Relaxed structures: LaAuGa2Al4

In LaAuGa2Al4, every Au atom was replaced by Cu, Zn or Pd. Each began in the structure of LaAuGa2Al4, and the atoms and the lattice relaxed within its symmetry.

LaAuGa2Al4 (P4/mmm), relaxed in optB86b-vdW (VASP):
{"group": "P4/mmm", "cell": {"a": 4.38, "c": 8.105}, "sites": [["Al", "4i", 0, 0.5, 0.3242], ["Au", "1b", 0, 0, 0.5], ["Ga", "2h", 0.5, 0.5, 0.1503], ["La", "1a", 0, 0, 0]]}

LaAuGa2Al4 (P4/mmm), relaxed in mBEEF (VASP):
{"group": "P4/mmm", "cell": {"a": 4.363, "c": 8.122}, "sites": [["Al", "4i", 0, 0.5, 0.3261], ["Au", "1b", 0, 0, 0.5], ["Ga", "2h", 0.5, 0.5, 0.1503], ["La", "1a", 0, 0, 0]]}

LaCuGa2Al4 (P4/mmm), relaxed in PBEsol (our DFT code):
{"group": "P4/mmm", "cell": {"a": 4.271, "c": 7.985}, "sites": [["Al", "4i", 0, 0.5, 0.3327], ["Cu", "1b", 0, 0, 0.5], ["Ga", "2h", 0.5, 0.5, 0.1514], ["La", "1a", 0, 0, 0]]}

LaCuGa2Al4 (P4/mmm), relaxed in optB86b-vdW (VASP):
{"group": "P4/mmm", "cell": {"a": 4.305, "c": 8.008}, "sites": [["Al", "4i", 0, 0.5, 0.3327], ["Cu", "1b", 0, 0, 0.5], ["Ga", "2h", 0.5, 0.5, 0.1523], ["La", "1a", 0, 0, 0]]}

LaCuGa2Al4 (P4/mmm), relaxed in r2SCAN+SOC (our DFT code):
{"group": "P4/mmm", "cell": {"a": 4.294, "c": 8.025}, "sites": [["Al", "4i", 0, 0.5, 0.3334], ["Cu", "1b", 0, 0, 0.5], ["Ga", "2h", 0.5, 0.5, 0.1523], ["La", "1a", 0, 0, 0]]}

LaCuGa2Al4 (P4/mmm), relaxed in HSE06 (our DFT code):
{"group": "P4/mmm", "cell": {"a": 4.332, "c": 7.973}, "sites": [["Al", "4i", 0, 0.5, 0.3326], ["Cu", "1b", 0, 0, 0.5], ["Ga", "2h", 0.5, 0.5, 0.1535], ["La", "1a", 0, 0, 0]]}

LaZnGa2Al4 (P4/mmm), relaxed in optB86b-vdW (VASP):
{"group": "P4/mmm", "cell": {"a": 4.443, "c": 7.839}, "sites": [["Al", "4i", 0, 0.5, 0.3278], ["Ga", "2h", 0.5, 0.5, 0.1561], ["La", "1a", 0, 0, 0], ["Zn", "1b", 0, 0, 0.5]]}

LaZnGa2Al4 (P4/mmm), relaxed in r2SCAN+SOC (our DFT code):
{"group": "P4/mmm", "cell": {"a": 4.433, "c": 7.851}, "sites": [["Al", "4i", 0, 0.5, 0.3286], ["Ga", "2h", 0.5, 0.5, 0.1561], ["La", "1a", 0, 0, 0], ["Zn", "1b", 0, 0, 0.5]]}

LaZnGa2Al4 (P4/mmm), relaxed in HSE06 (our DFT code):
{"group": "P4/mmm", "cell": {"a": 4.455, "c": 7.859}, "sites": [["Al", "4i", 0, 0.5, 0.3281], ["Ga", "2h", 0.5, 0.5, 0.1561], ["La", "1a", 0, 0, 0], ["Zn", "1b", 0, 0, 0.5]]}

LaPdGa2Al4 (P4/mmm), relaxed in optB86b-vdW (VASP):
{"group": "P4/mmm", "cell": {"a": 4.294, "c": 8.18}, "sites": [["Al", "4i", 0, 0.5, 0.3302], ["Ga", "2h", 0.5, 0.5, 0.1486], ["La", "1a", 0, 0, 0], ["Pd", "1b", 0, 0, 0.5]]}

LaPdGa2Al4 (P4/mmm), relaxed in r2SCAN+SOC (our DFT code):
{"group": "P4/mmm", "cell": {"a": 4.292, "c": 8.186}, "sites": [["Al", "4i", 0, 0.5, 0.3312], ["Ga", "2h", 0.5, 0.5, 0.1489], ["La", "1a", 0, 0, 0], ["Pd", "1b", 0, 0, 0.5]]}

LaPdGa2Al4 (P4/mmm), relaxed in mBEEF (VASP):
{"group": "P4/mmm", "cell": {"a": 4.296, "c": 8.145}, "sites": [["Al", "4i", 0, 0.5, 0.3317], ["Ga", "2h", 0.5, 0.5, 0.1492], ["La", "1a", 0, 0, 0], ["Pd", "1b", 0, 0, 0.5]]}

LaPdGa2Al4 (P4/mmm), relaxed in HSE06 (our DFT code):
{"group": "P4/mmm", "cell": {"a": 4.287, "c": 8.224}, "sites": [["Al", "4i", 0, 0.5, 0.3317], ["Ga", "2h", 0.5, 0.5, 0.1487], ["La", "1a", 0, 0, 0], ["Pd", "1b", 0, 0, 0.5]]}

LaCuGa2Al4 (P4/mmm), held on the lattice of LaAuGa2Al4, relaxed in r2SCAN (our DFT code):
{"group": "P4/mmm", "cell": {"a": 4.364, "c": 8.145}, "sites": [["Al", "4i", 0, 0.5, 0.3339], ["Cu", "1b", 0, 0, 0.5], ["Ga", "2h", 0.5, 0.5, 0.1528], ["La", "1a", 0, 0, 0]]}

LaCuGa2Al4 (P4/mmm), held on the lattice of LaAuGa2Al4, relaxed in PBEsol (our DFT code):
{"group": "P4/mmm", "cell": {"a": 4.351, "c": 8.078}, "sites": [["Al", "4i", 0, 0.5, 0.3331], ["Cu", "1b", 0, 0, 0.5], ["Ga", "2h", 0.5, 0.5, 0.1522], ["La", "1a", 0, 0, 0]]}

LaCuGa2Al4 (P4/mmm), held on the lattice of LaAuGa2Al4, relaxed in optB86b-vdW (VASP):
{"group": "P4/mmm", "cell": {"a": 4.38, "c": 8.104}, "sites": [["Al", "4i", 0, 0.5, 0.333], ["Cu", "1b", 0, 0, 0.5], ["Ga", "2h", 0.5, 0.5, 0.153], ["La", "1a", 0, 0, 0]]}

LaCuGa2Al4 (P4/mmm), held on the lattice of LaAuGa2Al4, relaxed in r2SCAN+SOC (our DFT code):
{"group": "P4/mmm", "cell": {"a": 4.356, "c": 8.146}, "sites": [["Al", "4i", 0, 0.5, 0.3339], ["Cu", "1b", 0, 0, 0.5], ["Ga", "2h", 0.5, 0.5, 0.1527], ["La", "1a", 0, 0, 0]]}

LaCuGa2Al4 (P4/mmm), held on the lattice of LaAuGa2Al4, relaxed in HSE06 (our DFT code):
{"group": "P4/mmm", "cell": {"a": 4.369, "c": 8.156}, "sites": [["Al", "4i", 0, 0.5, 0.3335], ["Cu", "1b", 0, 0, 0.5], ["Ga", "2h", 0.5, 0.5, 0.1534], ["La", "1a", 0, 0, 0]]}
